Relaxed surfaces of PaBOs3 (P63/mmc)

Miller indices refer to the conventional cell with roughly a = 5.9 Å, c = 14.7 Å. A slab's termination, or an adsorbate's site, needn't be the most stable one. Unless it was free, the lattice is the bulk crystal's, which may come from another functional.

A (0001) slab (6 B, 18 Os and 6 Pa atoms), relaxed in r2SCAN+rVV10 with the first 10 atoms held:
30
Lattice="5.9075 0 0 -2.9537 5.116 0 0 0 28.9376" pbc="T T F"
B 0 0 12.627
Os 0 1.705 13.845
Pa 2.954 1.705 13.821
Os -1.478 4.264 13.845
Os 1.478 4.264 13.845
B 0 3.411 15.093
Pa 0 0 16.299
Os 2.954 0.018 16.299
Os 1.493 2.549 16.299
Os 4.415 2.549 16.299
B 2.954 1.705 8.142
Pa 0 0 8.946
Os -1.336 2.639 9.072
Os 1.336 2.639 9.072
Os 0 4.953 9.072
B 2.954 1.705 10.059
Os 1.482 0.856 11.399
Os 4.425 0.856 11.399
Os 2.954 3.405 11.399
Pa 0 3.411 11.517
B 0 3.411 17.548
Os 0 1.685 18.74
Os -1.494 4.273 18.74
Os 1.494 4.273 18.74
Pa 2.954 1.705 18.755
B 0 0 20.138
Os 1.604 0.926 21.035
Os 4.303 0.926 21.035
Os 2.954 3.263 21.035
Pa 0 3.411 21.184

A (0001) slab (6 B, 18 Os and 6 Pa atoms), relaxed in r2SCAN+rVV10 with the first 10 atoms held:
30
Lattice="5.9075 0 0 -2.9537 5.116 0 0 0 28.9794" pbc="T T F"
Os 0 1.705 12.639
Pa 2.954 1.705 12.615
Os -1.478 4.264 12.639
Os 1.478 4.264 12.639
B 0 3.411 13.887
Pa 0 0 15.093
Os 2.954 0.018 15.093
Os 1.493 2.549 15.093
Os 4.415 2.549 15.093
B 0 3.411 16.299
Pa 0 0 7.756
Os -1.345 2.634 7.914
Os 1.345 2.634 7.914
Os 0 4.964 7.914
B 2.954 1.705 8.809
Os 1.49 0.861 10.207
Os 4.417 0.861 10.207
Pa 0 3.411 10.209
Os 2.954 3.395 10.207
B 0 0 11.384
Os 0 1.707 17.552
Pa 2.954 1.705 17.569
Os -1.475 4.262 17.552
Os 1.475 4.262 17.552
B 0 0 18.829
Os 1.554 0.897 19.884
Os 4.354 0.897 19.884
Os 2.954 3.322 19.884
Pa 0 3.411 19.969
B 2.954 1.705 21.174

A (10-10) slab (12 B, 36 Os and 12 Pa atoms), relaxed in r2SCAN+rVV10:
60
Lattice="5.9075 0 0 0 14.6853 0 0 0 25.7688" pbc="T T F"
B 0 7.321 7.811
Os 2.954 11.013 7.925
Pa 0 11.124 7.934
Os 1.366 8.596 8.716
Os 4.541 8.596 8.716
Os 1.354 13.492 8.813
Os 4.554 13.492 8.813
Pa 2.954 1.131 9.44
Pa 2.954 6.199 9.416
B 2.954 12.314 9.418
Os 0 1 9.538
Os 0 6.212 9.519
B 2.954 9.771 9.471
Os 1.588 3.686 10.352
Os 4.319 3.686 10.352
Os 1.474 11.014 10.396
Os 4.433 11.014 10.396
B 0 2.459 10.988
B 0 4.838 11.11
Pa 0 8.545 11.189
Os 2.954 8.558 11.185
Os 2.954 13.431 11.229
Pa 0 13.471 11.249
Os 1.481 1.231 12.014
Os 4.427 1.231 12.014
Os 1.513 6.112 11.971
Os 4.395 6.112 11.971
Os 0 3.614 12.82
Pa 2.954 3.666 12.824
B 2.954 0.011 12.874
B 2.954 7.353 12.895
Os 0 10.956 12.949
Pa 2.954 11.009 12.945
Os 1.481 8.574 13.755
Os 4.427 8.574 13.755
Os 1.513 13.454 13.797
Os 4.395 13.454 13.797
Pa 0 6.128 14.52
Os 2.954 6.088 14.54
Pa 0 1.202 14.58
Os 2.954 1.216 14.584
B 0 12.181 14.658
B 0 9.801 14.781
Os 1.474 3.672 15.373
Os 4.433 3.672 15.373
Os 1.588 11.029 15.416
Os 4.319 11.029 15.416
Os 0 8.343 16.231
Os 0 13.555 16.25
B 2.954 2.428 16.298
Pa 2.954 8.474 16.329
B 2.954 4.971 16.351
Pa 2.954 13.542 16.353
Os 1.354 6.149 16.956
Os 4.554 6.149 16.956
Os 1.366 1.254 17.053
Os 4.541 1.254 17.053
Os 2.954 3.67 17.844
Pa 0 3.781 17.834
B 0 14.663 17.958

A (10-12) slab (18 B, 54 Os and 18 Pa atoms), relaxed in r2SCAN+rVV10 with the first 42 atoms held:
90
Lattice="5.9075 0 0 0 17.8984 0 0 0 28.103" pbc="T T F"
B 0 6.127 11.948
B 0 0.175 11.958
Os 1.493 4.645 11.965
Os 4.415 4.645 11.965
Os 1.478 7.638 11.961
Os 4.43 7.638 11.961
B 2.954 9.124 11.958
Os 1.478 10.611 11.955
Os 4.43 10.611 11.955
B 0 12.122 11.968
Os 1.493 13.604 11.95
Os 4.415 13.604 11.95
Os 0 16.1 12.66
Pa 2.954 16.119 12.675
B 0 14.101 13.347
Os 1.476 0.687 13.353
Os 4.431 0.687 13.353
Os 2.954 3.198 14.042
Pa 0 9.129 14.039
Pa 0 3.187 14.057
Os 0 6.175 14.061
Pa 2.954 6.195 14.074
Os 2.954 9.149 14.052
Os 0 12.126 14.072
Pa 2.954 12.137 14.057
B 2.954 1.223 14.766
Os 1.478 14.637 14.76
Os 4.43 14.637 14.76
Pa 0 17.103 15.439
Os 2.954 17.122 15.453
B 2.954 3.202 16.145
Os 1.461 10.68 16.148
Os 4.447 10.68 16.148
Os 1.461 1.72 16.163
Os 4.447 1.72 16.163
Os 1.476 4.713 16.159
Os 4.431 4.713 16.159
B 0 6.2 16.155
Os 1.476 7.686 16.152
Os 4.431 7.686 16.152
B 2.954 9.197 16.166
B 2.954 15.149 16.155
B 0 12.104 7.508
B 2.954 15.075 7.49
B 2.954 9.119 7.561
Os 1.479 10.628 7.935
Os 4.429 10.628 7.935
Os 1.501 13.553 7.924
Os 4.406 13.553 7.924
Os 1.327 16.431 7.921
Os 4.58 16.431 7.921
Os 1.406 7.748 8.008
Os 4.502 7.748 8.008
Pa 0 1.242 8.463
Os 2.954 1.246 8.649
B 2.954 17.105 9.014
Os 1.555 3.443 9.234
Os 4.353 3.443 9.234
Pa 2.954 6.134 9.728
Os 0 6.197 9.844
Pa 0 9.188 9.847
Pa 2.954 12.093 9.808
Os 2.954 9.105 9.887
Os 0 12.097 9.876
Pa 0 15.019 9.876
Os 2.954 15.097 9.871
B 0 4.176 10.428
Os 1.47 17.542 10.554
Os 4.437 17.542 10.554
Pa 2.954 2.132 11.25
Os 0 2.165 11.279
Os 2.954 13.145 16.822
Pa 0 13.182 16.858
B 2.954 11.099 17.624
Os 1.499 15.716 17.598
Os 4.408 15.716 17.598
Os 0 0.21 17.993
Pa 2.954 0.332 18.215
Os 2.954 3.292 18.172
Os 0 6.159 18.162
Os 2.954 9.099 18.164
Pa 0 3.301 18.318
Pa 2.954 6.152 18.332
Pa 0 9.092 18.282
Os 1.406 11.777 18.883
Os 4.501 11.777 18.883
B 0 16.333 19.099
Os 0 14.196 19.364
Pa 2.954 14.074 19.458
B 0 12.299 20.287
